Relaxed structures: Fm-3m SrO(100) on I-43m Li3NbO4(100)

5 cells of SrO(100) on 1 of Li3NbO4(100), with [031] along [001]; the film is strained by +2.7% and +2.7% in the plane and −1.1% along its normal. The learned potential PET-MAD placed the film on the substrate, for up to three pairs of terminations. DFT then relaxed up to 6 Å on each side of the interface, with the rest of the substrate held and the rest of the film rigid, and the same atoms of each slab alone.

The interface (60 Li, 20 Nb, 115 O and 35 Sr atoms), relaxed in r2SCAN+rVV10:
230
Lattice="8.3594 0 0 0 8.3594 0 0 0 50.4" pbc="T T F"
O 5.178 1.194 6.926
O 7.164 3.179 6.927
O 3.274 3.271 6.872
O 5.087 5.08 6.861
O 1.199 5.178 6.929
O 3.184 7.162 6.924
Li 3.192 0.909 6.959
Li 7.304 1.058 6.982
Li 0.918 3.193 6.962
Li 7.44 5.166 6.957
Li 1.058 7.301 6.986
Li 5.168 7.451 6.957
O 1.038 1.033 7.111
O 7.321 7.318 7.109
Nb 5.292 3.066 7.201
Nb 3.071 5.291 7.202
Nb 1.186 1.184 8.954
O 5.226 3.132 9.05
O 3.135 5.228 9.05
Nb 7.175 7.173 8.952
O 3.052 1.031 9.113
Li 5.063 0.999 9.133
O 1.033 3.051 9.111
Li 7.359 3.295 9.131
Li 1 5.065 9.13
O 7.325 5.308 9.112
O 5.309 7.326 9.112
Li 3.296 7.358 9.134
O 7.407 0.953 9.18
O 0.954 7.404 9.18
Li 3.157 3.155 9.3
Li 5.204 5.2 9.304
O 0.947 0.946 11.1
Li 5.197 3.16 11.065
Li 1.003 3.285 11.149
Li 3.16 5.199 11.065
O 7.413 7.413 11.102
Li 3.287 1 11.152
O 5.316 1.031 11.177
O 7.328 3.043 11.176
Li 7.357 5.072 11.152
O 1.031 5.316 11.178
O 3.044 7.327 11.178
Li 5.074 7.355 11.15
Nb 7.181 1.179 11.32
O 3.149 3.149 11.279
O 5.21 5.21 11.279
Nb 1.179 7.181 11.32
Nb 3.001 3.001 13.143
Nb 5.358 5.358 13.143
O 7.329 1.031 13.184
O 1.031 7.329 13.184
Li 5.191 0.886 13.31
O 3.149 1.137 13.29
O 1.137 3.149 13.29
Li 7.473 3.169 13.31
Li 0.886 5.191 13.31
O 7.222 5.21 13.29
O 5.21 7.222 13.29
Li 3.169 7.473 13.31
Li 1.011 1.011 13.435
O 5.133 3.227 13.368
O 3.227 5.133 13.368
Li 7.349 7.349 13.435
Li 7.349 1.011 15.207
Li 1.011 7.349 15.207
Li 3.169 0.886 15.332
Li 0.886 3.169 15.332
O 3.227 3.227 15.274
O 5.133 5.133 15.274
Li 7.473 5.191 15.332
Li 5.191 7.473 15.332
O 5.21 1.137 15.352
O 7.222 3.149 15.352
O 1.137 5.21 15.352
O 3.149 7.222 15.352
O 1.031 1.031 15.458
Nb 5.358 3.001 15.5
Nb 3.001 5.358 15.5
O 7.329 7.329 15.458
Nb 1.179 1.179 17.322
Nb 7.181 7.181 17.322
O 5.21 3.149 17.364
O 3.149 5.21 17.364
O 3.042 1.031 17.47
Li 5.066 1.011 17.49
O 7.406 0.953 17.548
O 1.031 3.042 17.47
Li 7.349 3.293 17.49
Li 1.011 5.066 17.49
O 7.329 5.317 17.47
Li 3.293 7.349 17.49
O 5.317 7.329 17.47
O 0.953 7.406 17.548
Li 3.169 3.169 17.615
Li 5.191 5.191 17.615
Li 5.191 3.169 19.387
Li 3.169 5.191 19.387
O 0.953 0.953 19.454
Li 3.293 1.011 19.512
O 5.317 1.031 19.532
O 7.329 3.042 19.532
Li 1.011 3.293 19.512
Li 7.349 5.066 19.512
O 1.031 5.317 19.532
O 3.042 7.329 19.532
Li 5.066 7.349 19.512
O 7.406 7.406 19.454
O 3.149 3.149 19.638
O 5.21 5.21 19.638
Nb 7.181 1.179 19.68
Nb 1.179 7.181 19.68
O 7.332 1.034 21.548
Nb 2.991 2.969 21.498
Nb 5.378 5.373 21.495
O 1.002 7.348 21.543
O 3.213 5.132 21.639
Li 0.799 5.171 21.631
O 5.231 7.235 21.648
Li 3.189 7.538 21.634
Li 5.233 0.914 21.704
O 3.16 1.123 21.654
O 1.134 3.115 21.661
Li 7.492 3.132 21.707
O 7.223 5.215 21.651
O 5.134 3.235 21.765
Li 7.326 7.399 21.841
Li 0.98 0.995 21.87
O 3.177 3.251 23.594
O 5.107 5.167 23.592
O 1.034 5.28 23.625
Nb 2.9 5.399 23.644
O 3.147 7.255 23.622
Li 0.868 7.424 23.682
Li 5.237 7.526 23.726
Li 3.151 0.899 23.76
O 5.215 1.19 23.757
Li 0.891 2.988 23.837
O 7.255 3.161 23.754
Li 7.413 5.287 23.773
Li 7.395 0.998 23.94
Nb 5.416 3.026 23.863
O 1.09 0.984 24.069
O 7.211 7.343 24.064
Li 3.049 3.316 25.473
O 3.006 5.25 25.51
Li 4.952 5.296 25.477
Li 1.01 5.455 25.524
Li 3.251 7.248 25.546
O 5.067 3.389 25.701
O 3.193 0.834 25.988
Nb 1.306 0.928 26.01
O 5.149 7.15 25.955
O 0.964 7.314 26.022
Nb 7.021 7.277 25.992
O 7.485 0.86 26.128
O 1.268 2.881 26.085
O 7.45 5.404 26.097
Li 4.909 1.717 26.453
Li 8.011 3.666 26.542
O 1.432 0.736 28.16
Sr 5.717 4.67 28.204
O 6.8 7.284 28.167
Sr 4.056 7.992 28.224
Sr 2.417 3.14 28.346
Sr 0.801 6.283 28.33
O 4.893 2.091 28.393
Sr 7.354 1.433 28.482
O 8.145 3.851 28.481
O 3.266 5.584 28.537
Sr 1.56 0.545 30.845
O 5.753 4.733 30.827
Sr 6.589 7.208 30.838
O 4.071 8.069 30.818
O 7.417 1.324 30.928
Sr 4.872 2.197 30.864
O 2.383 3.014 30.862
Sr 8.231 3.898 30.894
Sr 3.272 5.568 30.903
O 0.71 6.432 30.85
O 1.559 0.537 33.404
Sr 7.411 1.373 33.404
O 4.903 2.209 33.404
Sr 2.395 3.045 33.404
O 8.247 3.881 33.404
Sr 5.739 4.716 33.404
O 3.231 5.553 33.404
Sr 0.723 6.388 33.404
O 6.575 7.224 33.404
Sr 4.067 8.06 33.404
Sr 1.559 0.537 35.949
O 7.411 1.373 35.949
Sr 4.903 2.209 35.949
O 2.395 3.045 35.949
Sr 8.247 3.881 35.949
O 5.739 4.716 35.949
Sr 3.231 5.553 35.949
O 0.723 6.388 35.949
Sr 6.575 7.224 35.949
O 4.067 8.06 35.949
O 1.559 0.537 38.494
Sr 7.411 1.373 38.494
O 4.903 2.209 38.494
Sr 2.395 3.045 38.494
O 8.247 3.881 38.494
Sr 5.739 4.716 38.494
O 3.231 5.553 38.494
Sr 0.723 6.388 38.494
O 6.575 7.224 38.494
Sr 4.067 8.06 38.494
Sr 1.561 0.539 41.041
O 7.406 1.371 41.046
Sr 4.905 2.21 41.041
O 2.39 3.042 41.046
Sr 8.248 3.882 41.041
O 5.734 4.714 41.046
Sr 3.233 5.554 41.041
O 0.718 6.386 41.046
Sr 6.577 7.226 41.041
O 4.062 8.058 41.046
O 1.557 0.528 43.493
Sr 7.409 1.371 43.548
O 4.901 2.2 43.493
Sr 2.393 3.043 43.548
O 8.245 3.872 43.493
Sr 5.737 4.715 43.548
O 3.229 5.544 43.493
Sr 0.721 6.387 43.548
O 6.573 7.216 43.493
Sr 4.065 8.059 43.548

The strained slab of Fm-3m SrO(100) alone (35 O and 35 Sr atoms), relaxed in r2SCAN+rVV10:
70
Lattice="8.3594 0 0 0 8.3594 0 0 0 28.8" pbc="T T F"
Sr 7.408 1.371 6.811
Sr 2.393 3.043 6.811
Sr 5.737 4.715 6.811
Sr 0.721 6.386 6.811
Sr 4.065 8.058 6.811
O 1.557 0.532 6.861
O 4.901 2.203 6.861
O 8.245 3.875 6.861
O 3.229 5.547 6.861
O 6.573 7.219 6.861
Sr 1.557 0.535 9.317
O 7.408 1.371 9.292
Sr 4.901 2.207 9.317
O 2.393 3.042 9.292
Sr 8.245 3.879 9.317
O 5.737 4.714 9.292
Sr 3.229 5.551 9.317
O 0.721 6.386 9.292
Sr 6.573 7.223 9.317
O 4.065 8.058 9.292
O 1.558 0.535 11.855
Sr 7.41 1.372 11.855
O 4.902 2.207 11.855
Sr 2.394 3.043 11.855
O 8.245 3.879 11.855
Sr 5.738 4.715 11.855
O 3.23 5.551 11.855
Sr 0.722 6.387 11.855
O 6.574 7.223 11.855
Sr 4.066 8.059 11.855
Sr 1.558 0.535 14.4
O 7.41 1.372 14.4
Sr 4.902 2.207 14.4
O 2.394 3.043 14.4
Sr 8.245 3.879 14.4
O 5.738 4.715 14.4
Sr 3.23 5.551 14.4
O 0.722 6.387 14.4
Sr 6.574 7.223 14.4
O 4.066 8.059 14.4
O 1.558 0.535 16.945
Sr 7.41 1.372 16.945
O 4.902 2.207 16.945
Sr 2.394 3.043 16.945
O 8.245 3.879 16.945
Sr 5.738 4.715 16.945
O 3.23 5.551 16.945
Sr 0.722 6.387 16.945
O 6.574 7.223 16.945
Sr 4.066 8.059 16.945
Sr 1.56 0.537 19.493
O 7.404 1.369 19.497
Sr 4.903 2.209 19.493
O 2.389 3.041 19.497
Sr 8.247 3.881 19.493
O 5.733 4.713 19.497
Sr 3.231 5.553 19.493
O 0.717 6.385 19.497
Sr 6.575 7.225 19.493
O 4.061 8.057 19.497
O 1.556 0.527 21.944
O 4.9 2.199 21.944
O 8.243 3.871 21.944
O 3.228 5.543 21.944
O 6.572 7.214 21.944
Sr 7.408 1.37 22
Sr 2.392 3.042 22
Sr 5.736 4.714 22
Sr 0.72 6.385 22
Sr 4.064 8.057 22
